Relaxed structures: Ca(001) on Sc2O3(110) (bixbyite structure)

The metal film is strained to fit the substrate, and the learned potential PET-MAD placed it. DFT then relaxed the substrate's upper half and the film's two nearest planes, with the rest of the film rigid.

The strained film alone (36 Ca atoms), relaxed in r2SCAN+rVV10:
36
Lattice="8.4983 0 0 2.8328 16.0246 0 0 0 34.2112" pbc="T T F"
Ca 7.94 5.157 20.247
Ca 4.514 6.959 20.183
Ca 9.53 8.736 20.245
Ca 2.608 12.327 20.23
Ca 6.352 1.648 20.254
Ca 2.902 3.401 20.282
Ca 6.109 10.569 20.25
Ca 7.639 14.133 20.263
Ca 4.174 15.91 20.252
Ca 7.004 7.86 22.947
Ca 3.576 9.643 22.947
Ca 3.857 0.752 22.992
Ca 8.868 2.5 23.015
Ca 5.432 4.32 22.968
Ca 1.975 6.07 22.962
Ca 8.602 11.432 22.976
Ca 5.121 13.218 22.974
Ca 10.157 14.988 22.988
Ca 6.372 1.631 25.763
Ca 2.91 3.411 25.763
Ca 7.946 5.192 25.763
Ca 4.484 6.972 25.763
Ca 9.52 8.753 25.763
Ca 6.058 10.533 25.763
Ca 2.595 12.314 25.763
Ca 7.631 14.094 25.763
Ca 4.169 15.875 25.763
Ca 3.854 0.741 28.537
Ca 8.89 2.521 28.537
Ca 5.428 4.302 28.537
Ca 1.966 6.082 28.537
Ca 7.002 7.863 28.537
Ca 3.54 9.643 28.537
Ca 8.576 11.424 28.537
Ca 5.113 13.204 28.537
Ca 10.149 14.985 28.537

The substrate's slab alone (96 O and 64 Sc atoms), relaxed in r2SCAN+rVV10:
160
Lattice="8.4983 0 0 2.8328 16.0246 0 0 0 34.2112" pbc="T T F"
O 5.356 1.201 5.5
O 4.779 6.732 5.508
O 2.523 9.213 5.5
O 10.444 14.744 5.508
Sc 1.056 5.086 5.617
O 8.932 7.026 5.58
Sc 6.721 13.098 5.617
O 6.099 15.039 5.58
O 2.112 3.327 5.669
O 7.778 11.339 5.669
Sc 4.031 2.662 5.794
O 7.66 4.728 5.83
Sc 6.845 6.725 5.796
Sc 9.697 10.675 5.794
O 4.827 12.741 5.83
Sc 4.013 14.737 5.796
O 0.856 0.672 5.874
O 6.522 8.684 5.874
Sc 7.277 0.722 5.96
Sc 4.444 8.734 5.96
O 4.845 3.979 7
Sc 1.595 7.855 7.01
O 10.511 11.991 7
Sc 7.261 15.867 7.01
Sc 1.361 2.012 7.245
O 2.139 5.746 7.156
Sc 7.027 10.024 7.245
O 7.804 13.758 7.156
O 7.809 2.316 7.304
Sc 4.238 5.977 7.326
O 4.976 10.328 7.304
Sc 9.903 13.989 7.326
O 3.474 1.665 7.42
O 9.14 9.677 7.42
Sc 6.873 4.112 7.621
Sc 4.04 12.124 7.621
O 6.303 6.198 7.683
O 3.655 7.965 7.674
O 3.47 14.211 7.683
O 9.321 15.977 7.674
O 0.818 0.731 8.933
Sc 4.021 3.147 8.887
O 9.319 7.304 8.915
O 6.483 8.743 8.933
Sc 9.687 11.159 8.887
O 6.487 15.316 8.915
O 1.894 3.238 8.996
O 7.559 11.25 8.996
Sc 7.296 1.279 9.107
Sc 1.614 5.287 9.134
Sc 4.463 9.291 9.107
Sc 7.28 13.3 9.134
O 8.089 4.862 9.195
O 5.256 12.874 9.195
O 6.062 3.002 9.269
O 3.776 5.174 9.267
O 3.229 11.015 9.269
O 9.441 13.187 9.267
Sc 7.292 6.878 9.362
Sc 4.459 14.89 9.362
O 6.336 0.096 10.507
O 3.503 8.108 10.507
Sc 1.61 1.864 10.559
O 3.761 2.042 10.587
Sc 7.275 9.876 10.559
O 9.427 10.054 10.587
Sc 7.076 4.009 10.836
O 6.078 5.863 10.77
Sc 1.416 8.01 10.808
Sc 4.243 12.021 10.836
O 3.245 13.876 10.77
Sc 7.081 16.023 10.808
O 8.086 2.149 10.91
O 5.253 10.161 10.91
O 1.897 5.97 11.083
Sc 4.046 6.153 11.085
O 7.563 13.982 11.083
Sc 9.712 14.165 11.085
O 7.829 7.912 11.157
O 4.996 15.925 11.157
Sc 6.876 1.147 12.319
Sc 4.043 9.16 12.319
O 1.894 2.821 12.402
O 8.089 4.99 12.41
O 7.56 10.833 12.402
O 5.256 13.002 12.41
O 6.07 3.14 12.473
O 3.237 11.152 12.473
Sc 4.039 2.721 12.59
Sc 6.878 6.715 12.57
Sc 9.705 10.733 12.59
Sc 4.045 14.728 12.57
O 4.844 0.722 12.72
O 3.76 4.774 12.662
O 4.843 7.283 12.732
O 2.011 8.734 12.72
O 9.425 12.787 12.662
O 10.509 15.296 12.732
Sc 1.614 4.873 12.848
Sc 7.28 12.886 12.848
O 7.821 1.776 14.045
O 7.697 7.995 13.977
O 4.988 9.788 14.045
O 4.864 16.008 13.977
Sc 7.284 3.85 14.051
Sc 4.451 11.862 14.051
Sc 1.414 2.002 14.259
Sc 4.239 6.008 14.293
O 2.166 6.34 14.259
Sc 7.079 10.014 14.259
Sc 9.905 14.021 14.293
O 7.831 14.352 14.259
O 6.326 5.66 14.366
O 3.494 13.672 14.366
Sc 4.029 0.152 14.513
Sc 9.694 8.164 14.513
O 3.49 2.231 14.574
O 9.155 10.243 14.574
O 0.822 4.009 14.651
O 6.487 12.021 14.651
Sc 6.846 7.106 15.805
Sc 4.013 15.118 15.805
O 6.454 3.248 15.867
O 3.641 4.715 15.919
O 4.737 7.242 15.9
O 3.621 11.261 15.867
O 9.306 12.728 15.919
O 10.403 15.254 15.9
O 0.93 1.198 16.133
Sc 7.281 1.267 16.063
Sc 1.636 5.294 16.142
O 6.595 9.21 16.133
Sc 4.449 9.279 16.063
Sc 7.302 13.306 16.142
O 5.215 0.88 16.156
O 8.916 7.011 16.218
O 2.382 8.893 16.156
O 6.083 15.023 16.218
Sc 4.385 2.84 16.459
Sc 10.05 10.852 16.459
O 9.204 4.085 17.477
Sc 4.487 5.781 17.463
O 6.58 5.99 17.46
O 6.372 12.097 17.477
Sc 10.152 13.793 17.463
O 3.748 14.003 17.46
Sc 7.033 3.984 17.646
Sc 9.903 7.987 17.61
Sc 4.2 11.997 17.646
Sc 7.07 15.999 17.61
O 3.154 1.708 17.816
Sc 1.152 2.216 17.805
O 2.604 6.429 17.837
O 8.82 9.72 17.816
Sc 6.817 10.229 17.805
O 8.27 14.441 17.837
O 7.653 1.958 17.983
O 4.82 9.97 17.983
O 5.056 3.921 18.064
O 2.224 11.934 18.064

The strained film alone (36 Ca atoms), relaxed in r2SCAN+rVV10:
36
Lattice="8.4983 0 0 2.8328 16.0246 0 0 0 34.2112" pbc="T T F"
Ca 7.122 1.655 20.175
Ca 3.66 3.436 20.175
Ca 8.696 5.216 20.175
Ca 5.233 6.997 20.175
Ca 1.771 8.777 20.175
Ca 6.807 10.558 20.175
Ca 3.345 12.338 20.175
Ca 8.381 14.119 20.175
Ca 4.919 15.899 20.175
Ca 4.603 0.764 22.918
Ca 1.14 2.544 22.918
Ca 6.176 4.325 22.918
Ca 2.714 6.105 22.918
Ca 7.75 7.886 22.918
Ca 4.288 9.666 22.918
Ca 9.324 11.447 22.918
Ca 5.862 13.227 22.918
Ca 10.898 15.008 22.918
Ca 7.122 1.652 25.749
Ca 3.659 3.433 25.749
Ca 8.695 5.213 25.749
Ca 5.233 6.994 25.749
Ca 1.771 8.774 25.749
Ca 6.807 10.555 25.749
Ca 3.345 12.335 25.749
Ca 8.381 14.116 25.749
Ca 4.918 15.897 25.749
Ca 4.604 0.762 28.523
Ca 1.141 2.543 28.523
Ca 6.177 4.323 28.523
Ca 2.715 6.104 28.523
Ca 7.751 7.884 28.523
Ca 4.289 9.665 28.523
Ca 9.325 11.445 28.523
Ca 5.863 13.226 28.523
Ca 10.899 15.006 28.523
